Relaxed surfaces of Ti8Ga4CN3 (P-3m1)

Miller indices refer to the conventional cell with roughly a = 3.0 Å, c = 26.7 Å. A slab's termination, or an adsorbate's site, needn't be the most stable one. Unless it was free, the lattice is the bulk crystal's, which may come from another functional.

A (10-10) slab (3 C, 12 Ga, 9 N and 24 Ti atoms), relaxed in RPBE:
48
Lattice="3.0524 0 0 0 26.9133 0 0 0 23.5116" pbc="T T F"
Ga 1.526 10.088 7.533
Ga 1.526 23.477 7.506
Ti 0 25.713 8.314
Ti 0 12.252 8.432
Ti 0 21.319 8.392
Ti 0 7.931 8.453
C 1.526 0.016 9.007
N 1.526 13.483 9.044
N 1.526 20.099 9.018
N 1.526 6.708 9.077
Ti 0 1.121 9.977
Ti 0 5.671 10.038
Ti 0 14.529 9.994
Ti 0 19.063 9.979
Ga 0 10.099 10.142
Ga 0 23.536 10.077
Ga 1.526 3.41 10.838
Ga 1.526 16.8 10.774
Ti 1.526 21.322 10.848
Ti 1.526 7.916 10.923
Ti 1.526 12.289 10.899
Ti 1.526 25.752 10.887
N 0 20.163 11.723
C 0 0 11.756
N 0 6.75 11.788
N 0 13.457 11.756
Ti 1.526 1.161 12.625
Ti 1.526 14.625 12.613
Ti 1.526 18.997 12.589
Ti 1.526 5.591 12.663
Ga 1.526 10.113 12.738
Ga 1.526 23.503 12.674
Ga 0 3.377 13.435
Ga 0 16.814 13.37
Ti 0 7.85 13.533
Ti 0 12.384 13.517
Ti 0 21.242 13.474
Ti 0 25.793 13.535
N 1.526 20.206 14.435
N 1.526 6.814 14.494
N 1.526 13.431 14.467
C 1.526 26.897 14.504
Ti 0 5.594 15.119
Ti 0 14.661 15.079
Ti 0 18.982 15.059
Ti 0 1.201 15.197
Ga 1.526 3.437 16.005
Ga 1.526 16.826 15.978

A (10-10) slab with H added as an adsorbate (6 C, 24 Ga, 1 H, 18 N and 48 Ti atoms), relaxed in RPBE with the first 64 atoms held:
97
Lattice="6.1049 0 0 0 26.9133 0 0 0 23.5116" pbc="T T F"
Ga 1.526 10.088 6.283
Ga 4.579 10.088 6.283
Ga 1.526 23.477 6.256
Ga 4.579 23.477 6.256
Ti 0 21.319 7.142
Ti 3.052 21.319 7.142
Ti 0 25.713 7.064
Ti 3.052 25.713 7.064
Ti 0 7.931 7.203
Ti 3.052 7.931 7.203
Ti 0 12.252 7.182
Ti 3.052 12.252 7.182
C 1.526 0.016 7.757
C 4.579 0.016 7.757
N 1.526 6.708 7.827
N 4.579 6.708 7.827
N 1.526 13.483 7.794
N 4.579 13.483 7.794
N 1.526 20.099 7.768
N 4.579 20.099 7.768
Ti 0 1.121 8.727
Ti 3.052 1.121 8.727
Ti 0 14.529 8.744
Ti 3.052 14.529 8.744
Ti 0 19.063 8.729
Ti 3.052 19.063 8.729
Ti 0 5.671 8.788
Ti 3.052 5.671 8.788
Ga 0 23.536 8.827
Ga 3.052 23.536 8.827
Ga 0 10.099 8.892
Ga 3.052 10.099 8.892
Ga 1.526 16.8 9.524
Ga 4.579 16.8 9.524
Ga 1.526 3.41 9.588
Ga 4.579 3.41 9.588
Ti 1.526 12.289 9.649
Ti 4.579 12.289 9.649
Ti 1.526 21.322 9.598
Ti 4.579 21.322 9.598
Ti 1.526 25.752 9.637
Ti 4.579 25.752 9.637
Ti 1.526 7.916 9.673
Ti 4.579 7.916 9.673
C 0 0 10.506
C 3.052 0 10.506
N 0 6.75 10.538
N 3.052 6.75 10.538
N 0 13.457 10.506
N 3.052 13.457 10.506
N 0 20.163 10.473
N 3.052 20.163 10.473
Ti 1.526 18.997 11.339
Ti 4.579 18.997 11.339
Ti 1.526 1.161 11.375
Ti 4.579 1.161 11.375
Ti 1.526 5.591 11.413
Ti 4.579 5.591 11.413
Ti 1.526 14.625 11.363
Ti 4.579 14.625 11.363
Ga 1.526 23.503 11.424
Ga 4.579 23.503 11.424
Ga 1.526 10.113 11.488
Ga 4.579 10.113 11.488
Ga 0 16.815 12.114
Ga 3.052 16.815 12.114
Ga 0.01 3.371 12.163
Ga 3.043 3.371 12.163
Ti 0 21.244 12.222
Ti 3.053 21.244 12.222
Ti 0 7.849 12.284
Ti 3.052 7.849 12.284
Ti 0 12.384 12.267
Ti 3.053 12.384 12.267
Ti 3.058 25.793 12.29
Ti 6.099 25.793 12.29
N 1.526 6.815 13.244
N 4.579 6.821 13.25
N 1.526 13.432 13.216
N 4.579 13.432 13.216
N 1.526 20.206 13.182
N 4.579 20.206 13.182
C 1.526 26.889 13.233
C 4.579 26.893 13.261
Ti 0 14.663 13.827
Ti 3.052 14.663 13.827
Ti 0 18.982 13.807
Ti 3.053 18.982 13.807
Ti 0.01 1.207 13.943
Ti 3.042 1.207 13.944
Ti 3.068 5.59 13.859
Ti 6.089 5.59 13.859
Ga 1.526 16.827 14.73
Ga 4.579 16.827 14.729
Ga 4.579 3.439 14.767
Ga 1.526 3.587 14.751
H 1.523 1.812 15.175

A (10-10) slab with H added as an adsorbate (6 C, 24 Ga, 1 H, 18 N and 48 Ti atoms), relaxed in RPBE with the first 64 atoms held:
97
Lattice="6.1049 0 0 0 26.9133 0 0 0 23.5116" pbc="T T F"
Ga 1.526 10.088 6.283
Ga 4.579 10.088 6.283
Ga 1.526 23.477 6.256
Ga 4.579 23.477 6.256
Ti 0 21.319 7.142
Ti 3.052 21.319 7.142
Ti 0 25.713 7.064
Ti 3.052 25.713 7.064
Ti 0 7.931 7.203
Ti 3.052 7.931 7.203
Ti 0 12.252 7.182
Ti 3.052 12.252 7.182
C 1.526 0.016 7.757
C 4.579 0.016 7.757
N 1.526 6.708 7.827
N 4.579 6.708 7.827
N 1.526 13.483 7.794
N 4.579 13.483 7.794
N 1.526 20.099 7.768
N 4.579 20.099 7.768
Ti 0 1.121 8.727
Ti 3.052 1.121 8.727
Ti 0 14.529 8.744
Ti 3.052 14.529 8.744
Ti 0 19.063 8.729
Ti 3.052 19.063 8.729
Ti 0 5.671 8.788
Ti 3.052 5.671 8.788
Ga 0 23.536 8.827
Ga 3.052 23.536 8.827
Ga 0 10.099 8.892
Ga 3.052 10.099 8.892
Ga 1.526 16.8 9.524
Ga 4.579 16.8 9.524
Ga 1.526 3.41 9.588
Ga 4.579 3.41 9.588
Ti 1.526 12.289 9.649
Ti 4.579 12.289 9.649
Ti 1.526 21.322 9.598
Ti 4.579 21.322 9.598
Ti 1.526 25.752 9.637
Ti 4.579 25.752 9.637
Ti 1.526 7.916 9.673
Ti 4.579 7.916 9.673
C 0 0 10.506
C 3.052 0 10.506
N 0 6.75 10.538
N 3.052 6.75 10.538
N 0 13.457 10.506
N 3.052 13.457 10.506
N 0 20.163 10.473
N 3.052 20.163 10.473
Ti 1.526 18.997 11.339
Ti 4.579 18.997 11.339
Ti 1.526 1.161 11.375
Ti 4.579 1.161 11.375
Ti 1.526 5.591 11.413
Ti 4.579 5.591 11.413
Ti 1.526 14.625 11.363
Ti 4.579 14.625 11.363
Ga 1.526 23.503 11.424
Ga 4.579 23.503 11.424
Ga 1.526 10.113 11.488
Ga 4.579 10.113 11.488
Ga 0.006 16.808 12.105
Ga 3.046 16.808 12.105
Ga 0 3.376 12.182
Ga 3.052 3.376 12.182
Ti 0.002 21.248 12.22
Ti 3.05 21.248 12.22
Ti 0 7.849 12.283
Ti 3.053 7.849 12.283
Ti 3.056 12.381 12.264
Ti 6.102 12.381 12.264
Ti 0 25.79 12.285
Ti 3.053 25.79 12.285
N 1.526 6.812 13.243
N 4.579 6.811 13.243
N 1.526 13.401 13.192
N 4.579 13.433 13.212
N 1.526 20.216 13.184
N 4.579 20.224 13.182
C 1.526 26.897 13.254
C 4.579 26.896 13.254
Ti 0.011 14.642 13.839
Ti 3.042 14.642 13.839
Ti 3.074 18.996 13.799
Ti 6.083 18.996 13.799
Ti 0 1.2 13.947
Ti 3.052 1.2 13.947
Ti 0 5.591 13.869
Ti 3.052 5.591 13.869
Ga 4.579 16.825 14.735
Ga 1.526 16.999 14.69
Ga 1.526 3.435 14.755
Ga 4.579 3.436 14.754
H 1.526 15.214 15.07

A (10-10) slab with H added as an adsorbate (6 C, 24 Ga, 1 H, 18 N and 48 Ti atoms), relaxed in RPBE with the first 64 atoms held:
97
Lattice="6.1049 0 0 0 26.9133 0 0 0 23.5116" pbc="T T F"
Ga 1.526 10.088 6.283
Ga 4.579 10.088 6.283
Ga 1.526 23.477 6.256
Ga 4.579 23.477 6.256
Ti 0 21.319 7.142
Ti 3.052 21.319 7.142
Ti 0 25.713 7.064
Ti 3.052 25.713 7.064
Ti 0 7.931 7.203
Ti 3.052 7.931 7.203
Ti 0 12.252 7.182
Ti 3.052 12.252 7.182
C 1.526 0.016 7.757
C 4.579 0.016 7.757
N 1.526 6.708 7.827
N 4.579 6.708 7.827
N 1.526 13.483 7.794
N 4.579 13.483 7.794
N 1.526 20.099 7.768
N 4.579 20.099 7.768
Ti 0 1.121 8.727
Ti 3.052 1.121 8.727
Ti 0 14.529 8.744
Ti 3.052 14.529 8.744
Ti 0 19.063 8.729
Ti 3.052 19.063 8.729
Ti 0 5.671 8.788
Ti 3.052 5.671 8.788
Ga 0 23.536 8.827
Ga 3.052 23.536 8.827
Ga 0 10.099 8.892
Ga 3.052 10.099 8.892
Ga 1.526 16.8 9.524
Ga 4.579 16.8 9.524
Ga 1.526 3.41 9.588
Ga 4.579 3.41 9.588
Ti 1.526 12.289 9.649
Ti 4.579 12.289 9.649
Ti 1.526 21.322 9.598
Ti 4.579 21.322 9.598
Ti 1.526 25.752 9.637
Ti 4.579 25.752 9.637
Ti 1.526 7.916 9.673
Ti 4.579 7.916 9.673
C 0 0 10.506
C 3.052 0 10.506
N 0 6.75 10.538
N 3.052 6.75 10.538
N 0 13.457 10.506
N 3.052 13.457 10.506
N 0 20.163 10.473
N 3.052 20.163 10.473
Ti 1.526 18.997 11.339
Ti 4.579 18.997 11.339
Ti 1.526 1.161 11.375
Ti 4.579 1.161 11.375
Ti 1.526 5.591 11.413
Ti 4.579 5.591 11.413
Ti 1.526 14.625 11.363
Ti 4.579 14.625 11.363
Ga 1.526 23.503 11.424
Ga 4.579 23.503 11.424
Ga 1.526 10.113 11.488
Ga 4.579 10.113 11.488
Ga 3.052 3.379 12.1
Ga 0 16.815 12.114
Ga 3.052 16.814 12.114
Ga 0 3.381 12.222
Ti 0 21.243 12.222
Ti 3.052 21.243 12.222
Ti 0 7.842 12.285
Ti 3.052 7.847 12.29
Ti 0 12.384 12.267
Ti 3.052 12.384 12.267
Ti 0 25.794 12.289
Ti 3.052 25.801 12.297
N 1.526 13.432 13.215
N 4.579 13.432 13.215
N 1.526 20.206 13.183
N 4.579 20.206 13.183
N 1.528 6.799 13.251
N 4.577 6.799 13.251
C 1.532 26.904 13.259
C 4.573 26.904 13.259
Ti 3.052 5.568 13.84
Ti 0 14.663 13.827
Ti 3.052 14.664 13.827
Ti 0 18.982 13.807
Ti 3.052 18.981 13.807
Ti 0 1.194 13.943
Ti 3.052 1.242 13.922
Ti 0 5.596 13.913
Ga 1.526 16.827 14.73
Ga 4.579 16.827 14.73
Ga 1.495 3.408 14.784
Ga 4.61 3.408 14.784
H 0 4.565 15.482

A (10-10) slab with OH added as an adsorbate (6 C, 24 Ga, 1 H, 18 N, 1 O and 48 Ti atoms), relaxed in RPBE with the first 64 atoms held:
98
Lattice="6.1049 0 0 0 26.9133 0 0 0 23.5116" pbc="T T F"
Ga 1.526 10.088 6.283
Ga 4.579 10.088 6.283
Ga 1.526 23.477 6.256
Ga 4.579 23.477 6.256
Ti 0 21.319 7.142
Ti 3.052 21.319 7.142
Ti 0 25.713 7.064
Ti 3.052 25.713 7.064
Ti 0 7.931 7.203
Ti 3.052 7.931 7.203
Ti 0 12.252 7.182
Ti 3.052 12.252 7.182
C 1.526 0.016 7.757
C 4.579 0.016 7.757
N 1.526 6.708 7.827
N 4.579 6.708 7.827
N 1.526 13.483 7.794
N 4.579 13.483 7.794
N 1.526 20.099 7.768
N 4.579 20.099 7.768
Ti 0 1.121 8.727
Ti 3.052 1.121 8.727
Ti 0 14.529 8.744
Ti 3.052 14.529 8.744
Ti 0 19.063 8.729
Ti 3.052 19.063 8.729
Ti 0 5.671 8.788
Ti 3.052 5.671 8.788
Ga 0 23.536 8.827
Ga 3.052 23.536 8.827
Ga 0 10.099 8.892
Ga 3.052 10.099 8.892
Ga 1.526 16.8 9.524
Ga 4.579 16.8 9.524
Ga 1.526 3.41 9.588
Ga 4.579 3.41 9.588
Ti 1.526 12.289 9.649
Ti 4.579 12.289 9.649
Ti 1.526 21.322 9.598
Ti 4.579 21.322 9.598
Ti 1.526 25.752 9.637
Ti 4.579 25.752 9.637
Ti 1.526 7.916 9.673
Ti 4.579 7.916 9.673
C 0 0 10.506
C 3.052 0 10.506
N 0 6.75 10.538
N 3.052 6.75 10.538
N 0 13.457 10.506
N 3.052 13.457 10.506
N 0 20.163 10.473
N 3.052 20.163 10.473
Ti 1.526 18.997 11.339
Ti 4.579 18.997 11.339
Ti 1.526 1.161 11.375
Ti 4.579 1.161 11.375
Ti 1.526 5.591 11.413
Ti 4.579 5.591 11.413
Ti 1.526 14.625 11.363
Ti 4.579 14.625 11.363
Ga 1.526 23.503 11.424
Ga 4.579 23.503 11.424
Ga 1.526 10.113 11.488
Ga 4.579 10.113 11.488
Ga 0 16.814 12.114
Ga 3.053 16.814 12.114
Ga 3.075 3.349 12.17
Ga 6.082 3.349 12.17
Ti -0.001 21.245 12.223
Ti 3.053 21.245 12.223
Ti 0.001 7.871 12.271
Ti 3.051 7.871 12.271
Ti 0 12.382 12.266
Ti 3.053 12.382 12.266
Ti 3.075 25.781 12.269
Ti 6.082 25.781 12.269
C 1.526 26.867 13.12
N 1.526 6.845 13.234
N 4.579 6.854 13.229
N 1.526 13.431 13.215
N 4.579 13.43 13.215
N 1.526 20.206 13.182
N 4.579 20.207 13.182
C 4.579 26.875 13.281
Ti 3.068 5.635 13.849
Ti 6.089 5.635 13.849
Ti 0 14.662 13.826
Ti 3.053 14.662 13.826
Ti 0 18.982 13.807
Ti 3.053 18.982 13.807
Ti 0.095 1.063 14.123
Ti 2.957 1.063 14.123
Ga 1.526 3.536 14.505
Ga 4.579 3.412 14.702
Ga 1.526 16.826 14.728
Ga 4.579 16.826 14.728
O 1.526 0.729 15.652
H 1.526 1.318 16.423

A (10-10) slab with OH added as an adsorbate (6 C, 24 Ga, 1 H, 18 N, 1 O and 48 Ti atoms), relaxed in RPBE with the first 64 atoms held:
98
Lattice="6.1049 0 0 0 26.9133 0 0 0 23.5116" pbc="T T F"
Ga 1.526 10.088 6.283
Ga 4.579 10.088 6.283
Ga 1.526 23.477 6.256
Ga 4.579 23.477 6.256
Ti 0 21.319 7.142
Ti 3.052 21.319 7.142
Ti 0 25.713 7.064
Ti 3.052 25.713 7.064
Ti 0 7.931 7.203
Ti 3.052 7.931 7.203
Ti 0 12.252 7.182
Ti 3.052 12.252 7.182
C 1.526 0.016 7.757
C 4.579 0.016 7.757
N 1.526 6.708 7.827
N 4.579 6.708 7.827
N 1.526 13.483 7.794
N 4.579 13.483 7.794
N 1.526 20.099 7.768
N 4.579 20.099 7.768
Ti 0 1.121 8.727
Ti 3.052 1.121 8.727
Ti 0 14.529 8.744
Ti 3.052 14.529 8.744
Ti 0 19.063 8.729
Ti 3.052 19.063 8.729
Ti 0 5.671 8.788
Ti 3.052 5.671 8.788
Ga 0 23.536 8.827
Ga 3.052 23.536 8.827
Ga 0 10.099 8.892
Ga 3.052 10.099 8.892
Ga 1.526 16.8 9.524
Ga 4.579 16.8 9.524
Ga 1.526 3.41 9.588
Ga 4.579 3.41 9.588
Ti 1.526 12.289 9.649
Ti 4.579 12.289 9.649
Ti 1.526 21.322 9.598
Ti 4.579 21.322 9.598
Ti 1.526 25.752 9.637
Ti 4.579 25.752 9.637
Ti 1.526 7.916 9.673
Ti 4.579 7.916 9.673
C 0 0 10.506
C 3.052 0 10.506
N 0 6.75 10.538
N 3.052 6.75 10.538
N 0 13.457 10.506
N 3.052 13.457 10.506
N 0 20.163 10.473
N 3.052 20.163 10.473
Ti 1.526 18.997 11.339
Ti 4.579 18.997 11.339
Ti 1.526 1.161 11.375
Ti 4.579 1.161 11.375
Ti 1.526 5.591 11.413
Ti 4.579 5.591 11.413
Ti 1.526 14.625 11.363
Ti 4.579 14.625 11.363
Ga 1.526 23.503 11.424
Ga 4.579 23.503 11.424
Ga 1.526 10.113 11.488
Ga 4.579 10.113 11.488
Ga 0 16.815 12.114
Ga 3.053 16.815 12.114
Ga 0.027 3.364 12.198
Ga 3.025 3.364 12.198
Ti 0 21.244 12.222
Ti 3.053 21.244 12.222
Ti 0.003 7.863 12.276
Ti 3.05 7.863 12.276
Ti 0 12.384 12.267
Ti 3.053 12.384 12.267
Ti 3.061 25.786 12.279
Ti 6.097 25.786 12.279
N 1.526 6.834 13.238
N 4.579 6.849 13.247
N 1.526 13.432 13.216
N 4.579 13.431 13.216
N 1.526 20.206 13.182
N 4.579 20.206 13.183
C 1.526 26.874 13.197
C 4.579 26.888 13.279
Ti 0 14.663 13.826
Ti 3.052 14.663 13.826
Ti 0 18.981 13.806
Ti 3.052 18.981 13.806
Ti 3.077 5.623 13.852
Ti 6.081 5.623 13.853
Ti 0.026 1.166 13.983
Ti 3.026 1.166 13.982
Ga 4.578 3.44 14.714
Ga 1.526 16.826 14.73
Ga 4.579 16.827 14.729
Ga 1.526 3.704 14.827
O 1.527 1.692 15.504
H 1.528 1.617 16.47

A (10-10) slab with OH added as an adsorbate (6 C, 24 Ga, 1 H, 18 N, 1 O and 48 Ti atoms), relaxed in RPBE with the first 64 atoms held:
98
Lattice="6.1049 0 0 0 26.9133 0 0 0 23.5116" pbc="T T F"
Ga 1.526 10.088 6.283
Ga 4.579 10.088 6.283
Ga 1.526 23.477 6.256
Ga 4.579 23.477 6.256
Ti 0 21.319 7.142
Ti 3.052 21.319 7.142
Ti 0 25.713 7.064
Ti 3.052 25.713 7.064
Ti 0 7.931 7.203
Ti 3.052 7.931 7.203
Ti 0 12.252 7.182
Ti 3.052 12.252 7.182
C 1.526 0.016 7.757
C 4.579 0.016 7.757
N 1.526 6.708 7.827
N 4.579 6.708 7.827
N 1.526 13.483 7.794
N 4.579 13.483 7.794
N 1.526 20.099 7.768
N 4.579 20.099 7.768
Ti 0 1.121 8.727
Ti 3.052 1.121 8.727
Ti 0 14.529 8.744
Ti 3.052 14.529 8.744
Ti 0 19.063 8.729
Ti 3.052 19.063 8.729
Ti 0 5.671 8.788
Ti 3.052 5.671 8.788
Ga 0 23.536 8.827
Ga 3.052 23.536 8.827
Ga 0 10.099 8.892
Ga 3.052 10.099 8.892
Ga 1.526 16.8 9.524
Ga 4.579 16.8 9.524
Ga 1.526 3.41 9.588
Ga 4.579 3.41 9.588
Ti 1.526 12.289 9.649
Ti 4.579 12.289 9.649
Ti 1.526 21.322 9.598
Ti 4.579 21.322 9.598
Ti 1.526 25.752 9.637
Ti 4.579 25.752 9.637
Ti 1.526 7.916 9.673
Ti 4.579 7.916 9.673
C 0 0 10.506
C 3.052 0 10.506
N 0 6.75 10.538
N 3.052 6.75 10.538
N 0 13.457 10.506
N 3.052 13.457 10.506
N 0 20.163 10.473
N 3.052 20.163 10.473
Ti 1.526 18.997 11.339
Ti 4.579 18.997 11.339
Ti 1.526 1.161 11.375
Ti 4.579 1.161 11.375
Ti 1.526 5.591 11.413
Ti 4.579 5.591 11.413
Ti 1.526 14.625 11.363
Ti 4.579 14.625 11.363
Ga 1.526 23.503 11.424
Ga 4.579 23.503 11.424
Ga 1.526 10.113 11.488
Ga 4.579 10.113 11.488
Ga 0 16.814 12.115
Ga 3.052 16.814 12.114
Ga 0 3.351 12.159
Ga 3.052 3.372 12.162
Ti 0 21.245 12.222
Ti 3.052 21.245 12.222
Ti 0 7.862 12.277
Ti 3.052 7.859 12.278
Ti 0 12.382 12.267
Ti 3.052 12.382 12.267
Ti 0 25.786 12.265
Ti 3.052 25.778 12.27
N 1.528 6.831 13.238
N 4.577 6.831 13.238
N 1.526 13.431 13.215
N 4.579 13.431 13.215
N 1.526 20.207 13.182
N 4.579 20.207 13.182
C 1.535 26.884 13.219
C 4.57 26.884 13.219
Ti 3.052 5.608 13.849
Ti 0 14.663 13.827
Ti 3.052 14.663 13.827
Ti 0 18.983 13.807
Ti 3.052 18.982 13.806
Ti 0 5.625 13.859
Ti 3.052 1.13 13.978
Ti 0 0.995 14.255
Ga 1.516 3.439 14.625
Ga 4.589 3.439 14.624
Ga 1.526 16.826 14.73
Ga 4.579 16.826 14.73
O 6.104 0.384 15.998
H 6.099 26.461 16.48

A (0001) slab (1 C, 4 Ga, 3 N and 8 Ti atoms), relaxed in r2SCAN with the first 10 atoms held:
16
Lattice="3.018 0 0 -1.509 2.6137 0 0 0 39.0107" pbc="T T F"
Ti 1.509 0.871 11.804
Ga 0 1.742 13.955
Ti 1.509 0.871 16.106
N 0 0 17.252
Ti 0 1.742 18.397
Ga 1.509 0.871 20.548
Ti 0 1.742 22.699
N 0 0 23.849
Ti 1.509 0.871 24.984
Ga 0 1.742 27.153
Ga 1.509 0.871 7.348
Ti 0 1.742 9.501
N 0 0 10.667
Ti 1.509 0.871 29.343
C 0 0 30.516
Ti 0 1.742 31.655

A (10-10) slab (4 C, 16 Ga, 12 N and 32 Ti atoms), relaxed in r2SCAN:
64
Lattice="3.018 0 0 0 26.5044 0 0 0 26.0259" pbc="T T F"
Ga 1.509 9.944 7.604
Ga 1.509 23.098 7.586
Ti 0 25.333 8.267
Ti 0 7.787 8.422
Ti 0 12.103 8.413
Ti 0 20.954 8.385
C 1.509 0.043 8.962
N 1.509 6.588 9.072
N 1.509 13.305 9.06
N 1.509 19.765 9.054
Ti 0 1.137 9.926
Ti 0 5.544 10.009
Ti 0 14.358 9.992
Ti 0 18.724 9.991
Ga 0 23.175 9.994
Ga 0 9.946 10.062
Ga 1.509 3.355 10.822
Ga 1.509 16.544 10.795
Ti 1.509 21.021 10.84
Ti 1.509 25.343 10.806
Ti 1.509 7.809 10.887
Ti 1.509 12.086 10.872
C 0 0.003 11.683
N 0 6.634 11.736
N 0 13.261 11.718
N 0 19.852 11.7
Ti 1.509 1.138 12.566
Ti 1.509 5.504 12.613
Ga 1.509 9.95 12.635
Ti 1.509 14.393 12.593
Ti 1.509 18.715 12.578
Ga 1.509 23.184 12.61
Ga 0 3.321 13.416
Ti 0 7.789 13.448
Ti 0 12.112 13.433
Ga 0 16.555 13.391
Ti 0 21.001 13.413
Ti 0 25.366 13.46
N 1.509 6.652 14.326
N 1.509 13.243 14.308
N 1.509 19.87 14.29
C 1.509 26.502 14.343
Ti 0 18.696 15.139
Ti 0 1.162 15.22
Ti 0 5.483 15.186
Ga 0 9.96 15.231
Ti 0 14.418 15.154
Ga 0 23.15 15.204
Ga 1.509 3.33 16.032
Ti 1.509 7.781 16.035
Ti 1.509 12.147 16.034
Ga 1.509 16.559 15.964
Ti 1.509 20.96 16.017
Ti 1.509 25.368 16.1
N 0 6.739 16.972
N 0 13.199 16.966
N 0 19.917 16.954
C 0 26.461 17.064
Ti 1.509 5.55 17.641
Ti 1.509 14.402 17.613
Ti 1.509 18.717 17.604
Ti 1.509 1.171 17.759
Ga 0 3.407 18.44
Ga 0 16.56 18.422

A (01-18) slab (5 C, 20 Ga, 15 N and 40 Ti atoms), relaxed in r2SCAN:
80
Lattice="3.018 0 0 0 33.7592 0 0 0 24.3225" pbc="T T F"
Ga 0 3.916 7.443
Ti 0 6.712 7.524
Ga 0 20.686 7.453
Ti 0 23.498 7.475
C 0 33.74 7.86
Ti 1.509 1.435 7.958
N 0 16.906 7.984
Ti 1.509 18.307 8.083
N 0 25.288 8.122
Ti 1.509 32.342 8.053
N 0 8.49 8.194
Ti 1.509 15.547 8.218
Ga 0 30.074 8.646
Ga 0 13.282 8.726
Ti 0 27.165 8.765
Ti 0 10.359 8.864
Ga 1.509 5.339 9.427
Ga 1.509 22.164 9.407
Ti 1.509 24.892 9.431
Ti 1.509 8.09 9.496
Ti 0 0.153 10.042
C 1.509 1.607 10.048
Ti 0 3.054 10.076
N 1.509 18.513 10.119
Ti 0 19.948 10.12
N 1.509 26.887 10.083
N 1.509 10.075 10.18
Ti 0 17.073 10.159
Ti 1.509 28.873 10.71
Ga 1.509 31.629 10.703
Ti 1.509 12.075 10.791
Ga 1.509 14.824 10.827
Ga 0 23.787 11.484
Ti 0 26.545 11.473
Ga 0 6.966 11.562
Ti 0 9.734 11.561
Ti 1.509 21.563 12.143
N 0 28.524 12.117
Ti 1.509 1.784 12.152
C 0 3.238 12.161
Ti 1.509 4.692 12.17
N 0 11.71 12.206
Ti 1.509 18.672 12.18
N 0 20.117 12.161
Ti 0 13.69 12.849
Ga 0 16.448 12.839
Ti 0 30.501 12.762
Ga 0 33.269 12.76
Ga 1.509 25.41 13.496
Ti 1.509 28.159 13.532
Ga 1.509 8.606 13.62
Ti 1.509 11.361 13.612
N 1.509 30.16 14.143
Ti 0 3.421 14.247
N 1.509 13.347 14.24
Ti 0 20.287 14.203
N 1.509 21.721 14.203
Ti 0 23.161 14.163
C 1.509 4.868 14.275
Ti 0 6.322 14.28
Ti 1.509 32.145 14.827
Ga 1.509 1.136 14.896
Ti 1.509 15.343 14.892
Ga 1.509 18.071 14.916
Ti 0 29.876 15.459
Ti 0 13.07 15.558
Ga 0 26.953 15.596
Ga 0 10.161 15.676
Ti 1.509 24.688 16.105
N 0 31.744 16.129
N 0 14.947 16.201
Ti 1.509 21.928 16.24
Ti 1.509 7.893 16.27
N 0 23.329 16.339
Ti 1.509 5.04 16.365
C 0 6.494 16.462
Ti 0 16.737 16.848
Ti 0 33.523 16.798
Ga 0 2.559 16.88
Ga 0 19.549 16.87

A (10-14) slab (5 C, 20 Ga, 15 N and 40 Ti atoms), relaxed in r2SCAN:
80
Lattice="3.018 0 0 0 28.4918 0 0 0 26.8954" pbc="T T F"
Ti 0 22.676 7.411
Ti 0 8.527 7.583
Ga 0 5.878 8.203
Ga 0 20.054 8.165
C 1.509 23.606 8.333
Ti 1.509 3.634 8.354
Ti 1.509 17.816 8.353
N 0 2.282 8.526
N 1.509 9.42 8.514
N 0 16.468 8.549
Ti 1.509 0.983 9.023
Ga 0 12.823 9.101
Ti 1.509 15.171 9.062
Ga 0 27.128 9.072
Ti 0 24.378 9.61
Ti 0 10.138 9.731
Ti 1.509 21.888 9.714
Ti 1.509 7.674 9.787
Ti 0 2.768 10.66
Ga 1.509 5.094 10.658
Ti 0 16.96 10.675
Ga 1.509 19.291 10.651
C 0 22.716 10.941
N 1.509 1.385 11.034
N 0 8.483 11.012
N 1.509 15.592 11.071
Ga 1.509 26.148 11.279
Ti 0 0.018 11.435
Ga 1.509 11.879 11.351
Ti 0 14.225 11.477
Ti 0 6.79 12.238
Ti 1.509 9.242 12.224
Ti 0 21.027 12.219
Ti 1.509 23.492 12.151
Ti 1.509 1.832 13.061
Ga 0 4.145 13.06
Ti 1.509 16.042 13.097
Ga 0 18.373 13.061
N 0 0.422 13.425
N 1.509 7.533 13.448
C 1.509 21.778 13.448
N 0 14.643 13.47
Ga 0 10.92 13.836
Ti 1.509 13.233 13.834
Ga 0 25.184 13.835
Ti 1.509 27.515 13.798
Ti 1.509 5.823 14.672
Ti 0 8.275 14.658
Ti 1.509 20.065 14.744
Ti 0 22.53 14.677
Ti 0 0.84 15.419
Ga 1.509 3.186 15.544
Ti 0 15.047 15.461
Ga 1.509 17.409 15.617
N 1.509 27.965 15.824
N 0 6.582 15.884
N 1.509 13.68 15.861
C 0 20.84 15.954
Ga 1.509 9.971 16.237
Ti 0 12.297 16.235
Ga 1.509 24.266 16.245
Ti 0 26.596 16.22
Ti 1.509 7.391 17.109
Ti 0 4.927 17.164
Ti 1.509 21.669 17.181
Ti 0 19.179 17.285
Ga 0 2.242 17.794
Ga 0 16.428 17.824
Ti 1.509 28.386 17.833
Ti 1.509 14.082 17.872
N 0 27.089 18.346
N 1.509 5.645 18.381
N 0 12.783 18.369
Ti 1.509 11.432 18.542
Ti 1.509 25.741 18.543
C 1.509 19.951 18.562
Ga 0 9.187 18.693
Ga 0 23.503 18.73
Ti 0 6.538 19.313
Ti 0 20.881 19.484
